Relaxed structures: amorphous Bi38Pb37Ti25 oxide

A learned potential made each cell by melting and quenching, and DFT then relaxed it at 0 K.

A cell of the glass, with its volume free (Bi16O62Pb16Ti11), relaxed in r2SCAN+rVV10:
105
Lattice="12.0851 0 0 0 12.0851 0 0 0 12.0851" pbc="T T T"
O 5.982 4.535 0.195
Bi 8.081 9.703 0.225
O 10.407 9.971 0.178
O 3.655 2.201 0.393
Pb 11.146 7.13 0.598
Pb 2.227 11.964 0.863
Pb 7.187 6.309 1.113
Pb 0.989 3.977 1.169
O 3.514 5.62 1.209
Pb 4.572 9.497 1.287
O 6.275 1.656 1.388
Ti 2.426 7.044 1.481
O 10.857 3.85 1.586
Ti 7.665 0.514 1.771
Pb 4.77 3.607 1.836
O 9.086 1.519 1.975
O 0.855 6.349 1.96
O 1.015 10.451 2.023
O 1.287 1.465 2.106
Bi 11.006 10.883 2.178
O 8.428 10.785 2.257
O 3.258 8.19 2.638
O 3.711 11.302 2.572
O 6.122 8.794 2.733
O 10.607 8.852 2.883
Pb 9.849 2.976 3.42
O 6.697 0.105 3.529
Bi 4.674 0.99 3.582
O 6.582 5.551 3.707
Ti 1.196 1.818 3.832
O 11.404 1.326 4.101
Bi 7.33 10.132 4.061
Pb 2.132 10.222 4.078
O 2.915 2.758 4.196
O 0.542 3.669 4.173
Pb 5.058 7.667 4.445
O 6.39 2.58 4.575
Bi 2.54 4.795 4.582
O 11.781 10.624 4.582
Ti 10.944 9.034 4.659
O 1.941 0.411 4.765
Ti 6.15 4.362 4.966
Pb 8.531 6.389 5.28
O 4.905 9.858 5.312
O 8.886 1.351 5.414
O 9.404 9.603 5.441
O 4.502 4.76 5.624
O 11.723 7.687 5.604
O 4.916 0.639 5.724
Ti 7.116 1.151 5.731
O 7.123 8.028 5.808
Bi 10.84 0.359 5.891
Pb 11.682 4.273 6.082
O 7.091 11.377 6.2
O 7.259 4.787 6.362
O 1.718 4.843 6.548
Ti 5.19 11.047 6.587
Pb 2.512 1.172 6.878
O 11.588 2.184 6.965
Bi 8.368 9.147 7.261
O 7.043 1.899 7.371
O 9.3 7.213 7.379
O 0.727 11.718 7.415
Pb 3.158 6.809 7.579
O 3.532 11.378 7.567
Bi 11.553 7.41 7.723
Bi 8.948 3.097 7.865
O 1.316 8.665 7.963
Bi 5.56 3.896 8.054
O 10.889 9.418 8.129
O 5.804 10.507 8.329
Ti 0.546 10.302 8.465
O 4.933 5.831 8.745
O 9.516 1.506 9.169
O 7.409 4.029 9.157
Bi 11.641 1.276 9.268
O 10.131 4.558 9.278
O 1.773 6.471 9.4
Pb 5.973 8.277 9.506
Pb 8.51 6.081 9.636
O 3.686 8.372 9.568
Bi 0.541 4.58 9.675
Bi 3.836 11.235 9.69
Bi 7.187 11.633 9.724
O 2.655 1.057 9.785
O 11.393 11.221 9.822
O 1.716 10.179 9.957
O 5.488 0.732 10.135
O 4.844 3.401 10.128
Ti 1.942 8.26 10.124
O 8.883 9.303 10.186
O 11.83 8.24 10.424
Ti 10.654 9.648 10.44
Ti 3.361 2.446 10.739
O 2.266 3.891 10.769
O 11.826 2.681 10.927
O 6.287 10.055 10.926
Bi 4.378 5.655 11.062
Pb 6.748 2.489 11.248
O 11.8 5.217 11.509
O 5.862 7.201 11.534
Bi 10.019 3.739 11.706
O 9.057 5.814 11.913
O 2.254 7.866 11.918
O 7.886 11.832 12.051

A cell of the glass, with its volume free (Bi16O59Pb15Ti10), relaxed in r2SCAN+rVV10:
100
Lattice="11.8893 0 0 0 11.8893 0 0 0 11.8893" pbc="T T T"
Bi 7.305 2.939 0.107
O 6.11 1.122 0.267
Ti 9.065 6.526 0.376
O 2.563 10.571 0.406
O 7.232 6.747 0.481
Pb 10.076 11.793 0.709
O 0.138 1.086 0.789
Pb 3.679 4.062 0.943
O 9.299 8.274 1.042
Pb 3.696 7.736 1.088
Pb 7.154 9.071 1.283
O 1.573 3.592 1.362
Pb 4.543 11.576 1.373
O 9.726 5.543 1.679
O 3.667 1.607 2.005
Pb 0.517 5.717 2.081
O 1.734 8.057 2.192
Bi 1.234 10.08 2.174
O 4.414 5.999 2.415
Pb 1.385 1.743 2.496
Pb 9.892 3.113 2.56
O 8.45 10.347 2.833
Pb 7.208 5.524 2.971
Bi 9.949 8.619 3.193
O 2.96 10.82 3.2
O 6.089 0.243 3.643
Bi 5.273 2.16 3.662
O 8.231 7.433 3.714
O 2.12 5.471 3.781
O 11.499 3.999 3.92
O 10.06 1.283 3.99
O 11.292 6.87 4.012
Pb 4.935 9.552 4.022
O 8.674 4.113 4.084
Ti 4.109 6.13 4.226
O 0.657 9.665 4.475
O 3.625 7.809 4.562
Bi 8.03 11.415 4.604
O 5.907 6.137 4.802
O 3.666 1.521 4.932
Bi 1.26 7.573 4.997
Bi 1.746 3.956 5.242
Bi 10.213 5.223 5.224
Bi 2.34 11.669 5.247
O 9.44 9.349 5.314
O 6.715 9.826 5.568
Ti 10.584 1.711 5.675
O 3.655 4.95 5.706
O 5.788 2.728 5.775
Pb 7.715 7.804 5.901
O 4.047 10.518 5.893
O 0.355 1.093 6.165
Bi 11.191 10.154 6.316
O 0.509 5.27 6.371
O 9.537 0.63 6.606
O 10.436 3.371 6.585
Ti 4.518 1.794 6.762
Pb 5.544 4.893 6.921
O 0.358 8.335 6.896
O 2.748 0.862 7.27
O 4.939 8.128 7.506
Bi 5.434 10.322 7.484
O 5.498 0.71 7.762
O 4.141 3.147 7.942
Ti 1.079 1.105 8.026
O 10.485 6.204 8.05
O 0.955 2.997 8.087
Ti 11.762 4.455 8.051
O 0.514 11.14 8.232
Pb 9.056 2.101 8.445
O 10.354 9.424 8.448
O 7.634 6.042 8.859
Bi 11.785 7.715 8.902
O 11.067 1.21 9.091
Ti 4.219 8.049 9.144
O 10.357 3.981 9.232
O 4.231 5.97 9.184
O 8.825 11.411 9.159
O 0.932 5.464 9.253
O 3.922 10.018 9.257
Ti 10.682 11.256 9.255
Ti 9.293 5.547 9.488
Pb 8.322 8.923 9.524
O 2.423 7.677 9.712
Bi 4.192 2.232 9.845
O 1.948 0.917 9.882
Ti 2.612 5.754 10.051
Bi 1.985 10.595 10.201
O 6.134 3.297 10.264
O 5.611 7.98 10.335
Bi 7.052 0.063 10.417
O 2.947 3.805 10.527
Bi 6.217 5.864 10.51
O 9.819 7.051 10.502
O 11.186 10.782 10.884
Pb 0.509 2.576 10.975
O 8.597 1.486 11.098
O 8.56 4.845 11.083
O 7.855 10.282 11.419
O 2.759 6.035 11.868

A cell of the glass, with its volume free (Bi16O62Pb16Ti11), relaxed in r2SCAN+rVV10:
105
Lattice="12.0673 0 0 0 12.0673 0 0 0 12.0673" pbc="T T T"
O 2.973 5.13 0.106
O 8.937 9.796 0.348
O 1.371 0.894 0.622
Bi 2.77 2.762 0.737
O 0.415 6.33 0.746
O 5.607 3.195 0.814
Bi 6.468 5.469 0.924
O 7.833 7.272 0.939
Ti 0.646 11.473 1.222
O 3.202 8.64 1.33
O 8.019 0.51 1.385
Pb 11.569 2.662 1.374
O 10.931 11.79 1.525
O 10.537 4.787 1.792
O 10.9 8.283 1.845
Bi 5.805 1.256 1.852
O 5.068 6.64 2.017
Bi 5.145 9.214 1.958
Bi 2.789 6.499 2.086
O 4.503 11.274 2.055
Ti 11.313 6.505 2.252
O 1.459 3.299 2.43
Pb 8.76 8.59 2.412
O 3.688 1.701 2.625
O 1.454 11.045 2.817
Bi 9.369 0.009 3
O 6.999 4.958 3.015
O 3.764 4.733 3.13
O 10.011 1.952 3.436
Bi 9.241 4.512 3.507
O 0.551 6.491 3.496
O 9.742 6.605 3.51
Bi 3.355 11.767 3.842
O 3.441 7.498 4.13
Bi 0.422 9.495 4.103
Bi 2.837 3.154 4.227
Bi 5.337 5.682 4.218
O 10.961 10.982 4.545
O 4.8 10.073 4.586
O 10.896 4.37 5.075
O 5.98 0.614 5.197
O 5.224 3.68 5.216
O 2.218 9.966 5.197
O 1.542 1.06 5.291
Bi 7.057 2.622 5.27
Pb 11.249 2 5.379
Ti 3.813 8.696 5.382
Bi 0.263 5.879 5.629
Pb 8.118 7.332 5.638
Bi 6.787 10.751 5.598
O 1.989 4.661 5.797
O 7.961 4.795 6.049
O 8.803 11.872 6.078
O 5.339 7.978 6.168
O 11.974 9.376 6.332
Ti 10.315 10.692 6.31
O 9.468 2.69 6.714
O 9.968 6.457 6.661
O 9.2 9.259 6.706
O 3.82 1.533 6.758
Ti 2.072 1.062 6.964
Ti 9.701 4.533 7.007
O 2.926 8.56 7.176
Ti 1.517 9.771 7.229
O 6.769 2.16 7.33
Ti 5.413 0.885 7.425
O 5.865 11.132 7.457
O 11.58 4.493 7.582
O 11.043 11.775 7.583
O 2.092 11.463 7.663
Pb 3.446 4.038 7.788
O 7.448 7.222 7.929
O 1.298 2.347 8.039
Pb 9.027 1.011 8.121
Pb 6.799 5.061 8.075
Pb 5.247 8.22 8.334
Pb 9.665 7.83 8.4
Pb 1.58 6.908 8.552
O 8.961 4.718 8.698
O 3.909 6.32 8.68
O 0.93 9.414 8.928
Ti 0.273 3.652 8.987
O 5.154 1.084 9.184
O 1.884 4.636 9.466
Pb 0.208 11.595 9.612
O 10.992 2.665 9.716
O 4.558 3.985 10.117
O 11.64 5.36 10.212
O 10.446 10.583 10.299
O 7.393 11.162 10.258
Ti 3.938 5.652 10.536
Bi 5.33 11.278 10.473
Pb 6.204 2.638 10.733
O 2.163 7.017 10.7
Pb 9.806 4.24 10.762
O 5.341 6.54 11.12
Pb 7.446 8.494 11.137
Pb 2.725 9.154 11.264
Ti 1.064 5.378 11.403
Pb 11.034 8.734 11.544
Bi 9.026 11.753 11.536
O 0.85 3.609 11.81
O 5.335 0.806 11.868
O 5.718 9.594 12.001
O 0.769 10.092 12.066

A cell of the glass, with its volume free (Bi16O59Pb15Ti10), relaxed in r2SCAN+rVV10:
100
Lattice="12.1273 0 0 0 12.1273 0 0 0 12.1273" pbc="T T T"
O 3.872 10.31 0.18
O 1.261 0.223 0.305
Ti 9.586 6.163 0.447
Pb 5.969 0.942 0.531
O 1.21 9.046 0.488
O 11.143 7.176 0.79
Pb 9.663 2.217 1.1
O 10.498 4.497 1.081
O 7.008 9.508 1.529
Bi 8.895 10.576 1.479
O 0.202 2.261 1.554
O 8.351 6.422 1.631
O 7.707 0.195 1.696
Pb 2.837 9.499 1.97
Ti 1.26 0.906 2.129
O 4.46 3.95 2.083
Bi 3.27 5.698 2.091
O 1.325 4.942 2.356
O 2.93 1.515 2.461
Ti 11.641 4.577 2.588
O 1.514 11.106 2.684
Pb 11.855 8.188 2.757
O 9.697 8.748 2.961
Ti 4.249 2.528 3.244
Bi 5.941 8.746 3.163
O 9.57 11.455 3.299
O 5.728 1.517 3.372
O 10.996 6.146 3.393
O 5.016 10.556 3.625
Pb 8.01 1.302 3.691
O 11.23 3.496 3.899
Bi 8.918 6.899 3.857
O 0.608 0.961 4.036
O 3.315 6.035 4.108
O 7.491 8.765 4.523
Bi 1.703 11.49 4.843
O 3.699 3.085 4.862
Bi 9.391 10.143 5.002
O 0.094 10.116 5.243
Bi 5.317 11.806 5.296
O 7.465 11.775 5.32
Bi 2.228 4.573 5.38
Pb 11.468 1.997 5.542
O 9.95 7.872 5.521
Pb 3.714 7.905 5.838
O 7.253 2.168 6.136
O 6.911 5.808 6.502
O 5.303 10.068 6.53
O 9.653 11.809 6.702
Bi 8.185 4.155 6.766
O 3.303 5.73 6.789
O 1.226 2.581 6.947
Ti 8.102 0.789 6.975
Bi 10.797 6.609 7.04
O 0.336 7.908 7.026
Ti 0.571 9.7 7.005
O 0.794 12.044 6.98
O 2.388 9.595 7.106
Pb 7.098 8.402 7.241
O 0.585 5.221 7.37
O 4.944 7.684 7.708
O 3.51 0.309 7.8
O 9.272 1.892 7.908
Ti 1.914 1.087 8.039
Bi 5.314 5.618 8.173
O 6.91 0.322 8.341
Pb 5.321 2.272 8.347
Pb 4.172 10.28 8.409
Bi 10.896 0.074 8.504
Ti 0.832 3.818 8.5
O 11.609 10.107 8.457
O 7.236 3.641 8.601
O 9.461 5.07 8.582
O 9.699 7.749 8.635
Pb 1.972 6.813 8.682
O 2.547 2.841 9.024
O 11.498 3.043 9.187
O 6.845 9.651 9.206
O 6.967 6.634 9.321
O 1.046 0.602 9.589
Ti 8.66 6.399 9.718
Ti 7.503 11.215 9.651
O 9.299 11.154 9.68
Bi 9.29 3.128 9.754
O 1.341 4.929 9.931
O 0.114 7.559 10.039
O 4.036 5.724 10.085
Bi 10.649 8.934 10.194
O 5.146 2.952 10.498
Bi 3.211 3.952 10.809
O 8.731 5.073 11.137
Pb 1.926 10.617 11.127
O 9.159 7.51 11.176
O 10.569 1.446 11.313
Bi 0.472 1.955 11.336
O 6.734 11.35 11.295
Pb 5.791 9.266 11.601
Pb 6.514 4.368 11.83
Pb 0.971 6.877 11.916
O 7.615 2.512 12.089

A cell of the glass, with its volume free (Bi16O62Pb16Ti11), relaxed in r2SCAN+rVV10:
105
Lattice="12.0872 0 0 0 12.0872 0 0 0 12.0872" pbc="T T T"
O 0.166 5.921 0.064
Bi 8.653 10.131 0.3
Pb 4.291 10.148 0.499
O 3.462 4.167 0.617
Pb 9.979 6.577 0.624
Ti 0.928 7.377 0.73
O 2.865 8.21 0.698
O 7.45 1.785 0.808
Bi 7.259 4.06 0.937
O 6.06 8.125 1.174
O 9.911 11.56 1.337
O 11.627 8.109 1.569
O 3.793 1.485 1.777
O 10.204 2.153 1.841
Bi 3.985 6.58 1.773
O 7.093 10.75 1.849
Ti 3.676 3.283 2.147
O 1.826 6.386 2.205
Bi 1.883 0.778 2.645
O 8.78 8.52 2.578
Pb 6.334 0.869 2.665
O 5.547 3.218 2.699
Pb 0.384 4.664 2.68
Ti 9.976 0.561 2.792
O 1.885 2.996 2.763
Bi 6.811 9.03 3.05
Pb 2.251 9.092 3.311
O 4.142 7.921 3.419
O 3.268 11.161 3.415
O 11.713 0.723 3.481
O 8.448 1.337 3.642
O 3.859 4.801 3.568
Bi 10.555 9.271 3.732
Pb 9.326 3.522 3.987
O 7.308 4.575 4.287
O 9.781 11.24 4.285
Ti 5.555 4.121 4.418
O 1.979 0.833 4.794
O 0.648 5.405 4.836
Pb 2.91 6.183 5.145
O 0.268 10.183 5.072
Ti 3.157 11.4 5.299
Bi 12.016 0.154 5.534
O 9.905 8.256 5.517
O 3.067 9.505 5.457
Pb 8.311 0.117 5.747
O 5.24 2.906 5.727
O 7.515 9.856 5.664
O 5.159 5.427 5.818
O 9.799 4.961 5.891
O 10.042 2.055 6.038
O 4.786 11.564 6.049
Pb 7.64 5.828 6.396
Bi 11.529 6.083 6.441
Pb 5.31 9.325 6.483
Ti 8.913 9.202 6.764
O 1.869 11.422 6.814
Bi 1.352 9.291 6.953
O 2.851 4.68 7.075
Ti 9.834 3.395 7.206
O 7.935 3.634 7.223
Ti 4.596 4.154 7.163
O 9.548 10.873 7.286
Pb 1.574 2.885 7.472
O 11.688 4.215 7.501
Bi 5.709 1.195 7.684
O 7.724 8.208 7.8
O 4.094 2.49 8.101
O 10.146 8.497 8.334
O 3.134 9.595 8.323
O 5.519 4.799 8.608
O 8.908 5.828 8.651
O 0.498 7.284 8.775
O 0.233 10.127 8.759
O 9.818 2.937 9.012
Bi 2.728 11.555 9.112
Bi 10.821 11.627 9.127
O 4.86 11.899 9.127
Ti 8.85 7.504 9.232
O 6.919 1.768 9.441
Pb 6.553 10.146 9.426
Bi 7.746 3.85 9.457
O 1.45 3.381 9.661
Ti 11.602 8.404 9.671
Pb 11.462 4.698 9.997
Pb 2.99 8.136 10.194
O 0.388 0.398 10.504
Bi 4.252 4.485 10.534
O 7.638 8.287 10.5
O 10.24 7.398 10.624
O 5.15 9.08 10.819
O 10.537 10.324 10.753
O 2.645 10.545 11.026
O 4.807 6.425 11.149
O 7.522 11.356 11.052
O 0.691 8.545 11.197
Pb 5.933 1.031 11.319
Bi 1.369 2.122 11.321
O 5.952 3.58 11.404
Ti 6.322 7.429 11.573
O 11.646 2.999 11.716
O 8.977 3.836 11.709
Bi 9.751 1.877 11.901
O 7.433 6.065 11.927
Pb 0.445 10.646 12.063
